Relaxed surfaces of TiFeP (Pnma)

Miller indices refer to the conventional cell with roughly a = 6.0 Å, b = 3.6 Å, c = 6.8 Å. A slab's termination, or an adsorbate's site, needn't be the most stable one. Unless it was free, the lattice is the bulk crystal's, which may come from another functional.

A (210) slab (16 Fe, 16 P and 16 Ti atoms), relaxed in RPBE:
48
Lattice="6.8378 0 0 0 9.4524 0 0 0 23.0664" pbc="T T F"
P 0.856 0.343 7.338
P 2.563 5.069 7.338
Ti 2.126 2.564 7.719
Ti 1.293 7.29 7.719
Fe 0.447 4.6 8.064
Fe 2.972 9.326 8.064
Fe 6.471 2.047 8.226
Fe 3.786 6.773 8.226
P 4.277 1.612 8.605
Ti 4.702 4.156 8.563
P 5.979 6.338 8.605
Ti 5.555 8.882 8.563
P 0.797 3.171 9.739
P 2.622 7.897 9.739
Ti 1.242 0.609 9.899
Ti 2.177 5.335 9.899
Fe 2.994 2.663 10.234
Fe 0.425 7.389 10.234
Fe 3.864 0.158 10.482
Fe 6.393 4.884 10.482
Ti 5.574 2.164 10.831
Ti 4.683 6.89 10.831
P 4.236 4.354 11.078
P 6.02 9.08 11.078
P 2.602 1.248 11.988
P 0.817 5.975 11.988
Ti 1.264 3.438 12.236
Ti 2.155 8.165 12.236
Fe 0.445 0.718 12.585
Fe 2.974 5.444 12.585
Fe 3.844 2.939 12.832
Fe 6.413 7.665 12.832
Ti 4.661 0.267 13.168
Ti 5.595 4.993 13.168
P 6.041 2.431 13.328
P 4.216 7.157 13.328
Ti 2.136 1.446 14.503
P 2.561 3.99 14.461
Ti 1.283 6.173 14.503
P 0.858 8.716 14.461
Fe 0.367 3.555 14.841
Fe 3.052 8.281 14.841
Fe 6.39 1.002 15.002
Fe 3.866 5.729 15.002
Ti 4.712 3.038 15.348
Ti 5.545 7.764 15.348
P 4.274 0.533 15.729
P 5.982 5.259 15.729

A (210) slab with N added as an adsorbate (16 Fe, 1 N, 16 P and 16 Ti atoms), relaxed in RPBE with the first 24 atoms held:
49
Lattice="6.8378 0 0 0 9.4524 0 0 0 23.0664" pbc="T T F"
P 0.856 0.343 6.088
P 2.563 5.069 6.088
Ti 2.126 2.564 6.469
Ti 1.293 7.29 6.469
Fe 0.447 4.6 6.814
Fe 2.972 9.326 6.814
Fe 6.471 2.047 6.976
Fe 3.786 6.773 6.976
Ti 4.702 4.156 7.313
Ti 5.555 8.882 7.313
P 4.277 1.612 7.355
P 5.979 6.338 7.355
P 0.797 3.171 8.489
P 2.622 7.897 8.489
Ti 1.242 0.609 8.649
Ti 2.177 5.335 8.649
Fe 2.994 2.663 8.984
Fe 0.425 7.389 8.984
Fe 3.864 0.158 9.232
Fe 6.393 4.884 9.232
Ti 5.574 2.164 9.581
Ti 4.683 6.89 9.581
P 4.236 4.354 9.828
P 6.02 9.08 9.828
P 2.614 1.232 10.748
P 0.844 5.974 10.769
Ti 1.261 3.415 10.97
Ti 2.171 8.164 10.992
Fe 0.435 0.718 11.331
Fe 3 5.451 11.363
Fe 3.845 2.947 11.568
Fe 6.408 7.656 11.572
Ti 4.663 0.253 11.916
Ti 5.617 4.98 11.89
P 6.025 2.421 12.068
P 4.23 7.165 12.077
Ti 2.149 1.425 13.241
P 2.536 3.959 13.171
P 0.819 8.74 13.165
Ti 1.229 6.173 13.397
Fe 0.348 3.543 13.567
Fe 3.012 8.2 13.731
Fe 6.377 1.018 13.752
Fe 3.801 5.734 13.833
Ti 4.662 3.006 14.085
Ti 5.575 7.75 14.117
P 4.264 0.523 14.469
P 5.943 5.215 14.475
N 2.65 6.754 14.68

A (210) slab with N added as an adsorbate (16 Fe, 1 N, 16 P and 16 Ti atoms), relaxed in RPBE with the first 24 atoms held:
49
Lattice="6.8378 0 0 0 9.4524 0 0 0 23.0664" pbc="T T F"
P 0.856 0.343 6.088
P 2.563 5.069 6.088
Ti 2.126 2.564 6.469
Ti 1.293 7.29 6.469
Fe 0.447 4.6 6.814
Fe 2.972 9.326 6.814
Fe 6.471 2.047 6.976
Fe 3.786 6.773 6.976
Ti 4.702 4.156 7.313
Ti 5.555 8.882 7.313
P 4.277 1.612 7.355
P 5.979 6.338 7.355
P 0.797 3.171 8.489
P 2.622 7.897 8.489
Ti 1.242 0.609 8.649
Ti 2.177 5.335 8.649
Fe 2.994 2.663 8.984
Fe 0.425 7.389 8.984
Fe 3.864 0.158 9.232
Fe 6.393 4.884 9.232
Ti 5.574 2.164 9.581
Ti 4.683 6.89 9.581
P 4.236 4.354 9.828
P 6.02 9.08 9.828
P 2.617 1.239 10.745
P 0.832 5.965 10.732
Ti 1.26 3.428 10.979
Ti 2.172 8.167 10.992
Fe 0.446 0.703 11.34
Fe 3.004 5.468 11.352
Fe 3.842 2.956 11.583
Fe 6.429 7.655 11.593
Ti 4.661 0.231 11.929
Ti 5.618 4.976 11.87
P 6.034 2.411 12.069
P 4.252 7.169 12.092
Ti 2.138 1.449 13.236
P 2.552 3.994 13.188
Ti 1.212 6.158 13.217
P 0.828 8.708 13.23
Fe 0.387 3.516 13.571
Fe 3.021 8.224 13.74
Fe 6.392 1.007 13.758
Fe 3.827 5.773 13.843
Ti 4.697 3.054 14.087
Ti 5.508 7.753 14.304
P 4.268 0.623 14.438
P 6.022 5.189 14.431
N 3.732 7.129 14.956
